Relaxed structures from a DFT study of a vacancy of Hf next to a vacancy of O in HfO2 (P21/c); on the O site with 3 Hf at a mean 2.08 Å

They can include metastable forms, forms that only their symmetry keeps from distorting, and reference structures, such as a clean host or a free molecule. Many lattices were held, and may come from another functional. Learned potentials proposed many of the starting structures, and made any amorphous part.

A supercell with the defect (47 Hf and 95 O atoms, charge -1, net moment 1 μB), relaxed in HSE06:
142
Lattice="-4.2489 10.3633 -5.2169 4.2489 10.3633 5.2169 11.0918 -5.1816 -5.2374" pbc="T T T"
O 5.971 6.64 -7.794
O 6.514 3.717 -7.664
O 6.709 9.066 -7.729
O 8.571 6.153 -7.088
O 8.515 11.279 -7.079
O 8.491 0.872 -7.047
O 3.323 6.013 -7.028
Hf 5.143 4.982 -6.805
Hf 5.112 10.129 -6.772
Hf 7.304 7.5 -6.369
Hf 7.289 2.382 -6.341
Hf 2.242 7.552 -6.338
O 9.016 3.502 -6.094
O 8.994 -1.686 -6.034
O 3.894 3.486 -5.993
O 3.921 8.637 -6.029
O 9.01 8.689 -5.996
O -1.236 8.732 -5.909
O 10.769 -3.792 -5.477
O 10.842 1.255 -5.366
O 5.735 11.626 -5.354
O 5.745 1.259 -5.348
O 0.628 6.437 -5.341
O 5.746 6.421 -5.275
O 10.872 6.448 -5.305
O 0.625 11.619 -5.331
O 10.889 11.574 -5.34
O 6.232 3.92 -5.084
O 1.143 9.094 -5.138
O 6.204 9.111 -5.115
O 8.071 6.861 -4.453
O -1.987 11.865 -4.542
O 8.071 12.057 -4.453
O 8.063 1.726 -4.431
O 2.931 6.886 -4.428
O 2.921 12.072 -4.422
Hf 4.669 2.804 -4.158
Hf 9.761 2.816 -4.167
Hf -0.365 7.837 -4.246
Hf 4.65 13.164 -4.153
Hf 9.821 -2.471 -4.127
Hf 4.665 7.977 -4.145
Hf 9.743 7.998 -4.139
Hf -0.408 13.219 -4.117
Hf 9.802 13.23 -4.138
Hf 6.917 0.204 -3.71
Hf 11.973 0.205 -3.71
Hf 1.804 5.365 -3.675
Hf 6.863 5.399 -3.698
Hf 12.009 5.394 -3.673
Hf 1.735 10.585 -3.706
Hf 6.879 10.59 -3.723
Hf 11.982 10.578 -3.705
Hf 6.873 15.758 -3.705
O 8.616 -0.888 -3.421
O 3.478 4.277 -3.372
O 8.591 4.308 -3.429
O 3.415 9.453 -3.405
O 8.559 9.459 -3.391
O 3.462 14.673 -3.414
O 8.546 14.667 -3.42
O 10.427 1.342 -2.756
O 10.419 11.633 -2.757
O 5.293 11.68 -2.753
O 5.329 1.322 -2.734
O 0.249 6.503 -2.729
O 5.298 6.513 -2.704
O 10.415 6.513 -2.731
O 0.278 9.095 -2.661
O 0.201 11.738 -2.698
O 5.288 16.879 -2.733
O 5.795 -1.341 -2.519
O 0.668 3.828 -2.497
O 5.783 3.842 -2.48
O 10.889 3.85 -2.521
O 5.76 9.022 -2.512
O 10.9 9.024 -2.515
O 0.684 14.244 -2.477
O 5.765 14.191 -2.516
O 2.538 0.911 -1.83
O 7.631 0.862 -1.818
O 2.514 6.06 -1.803
O 7.621 6.065 -1.817
O 12.727 6.067 -1.831
O 2.47 11.208 -1.816
O 7.619 11.247 -1.838
O 2.515 16.445 -1.781
Hf 4.214 15.319 -1.56
Hf 4.229 -0.208 -1.539
Hf -0.914 4.939 -1.515
Hf 4.218 4.952 -1.502
Hf 9.336 4.971 -1.544
Hf 4.211 10.148 -1.547
Hf 9.339 10.155 -1.544
Hf -0.902 15.328 -1.502
Hf -0.956 10.296 -1.426
Hf 1.278 2.344 -1.093
Hf 6.454 2.363 -1.104
Hf 11.569 2.384 -1.091
Hf 1.298 7.548 -1.071
Hf 6.437 7.557 -1.089
Hf 11.565 7.559 -1.091
Hf 6.468 12.746 -1.095
Hf 1.34 12.753 -1.068
Hf 1.275 17.996 -1.05
O 3.031 3.476 -0.752
O 8.146 3.462 -0.814
O 13.175 3.545 -0.786
O 2.989 8.667 -0.812
O 8.135 8.667 -0.793
O 3.058 13.811 -0.821
O 4.873 6.441 -0.103
O 9.974 6.444 -0.13
O 4.884 11.624 -0.144
O 0.148 19.366 -0.015
O 0.271 3.921 0.122
O 5.367 3.935 0.131
O 10.437 3.93 0.099
O 0.252 9.111 0.104
O 5.324 9.109 0.087
O 10.459 9.114 0.096
O 0.254 14.262 0.129
O 5.355 14.3 0.106
O 2.067 6.883 0.754
O 7.184 6.908 0.794
O 12.279 6.904 0.787
O 2.094 12.074 0.796
O 7.204 12.06 0.776
O 2.059 17.366 0.883
Hf 3.776 7.999 1.078
Hf 8.91 7.991 1.067
Hf 3.806 13.166 1.073
Hf 6.012 10.575 1.508
Hf 6.011 5.438 1.554
O 2.591 4.256 1.832
O 2.609 9.469 1.837
O 7.713 9.461 1.838
O 2.636 14.692 1.782
O 4.431 6.545 2.499
O 4.475 11.686 2.45
O 4.95 9.049 2.684
Hf 3.385 10.153 3.751
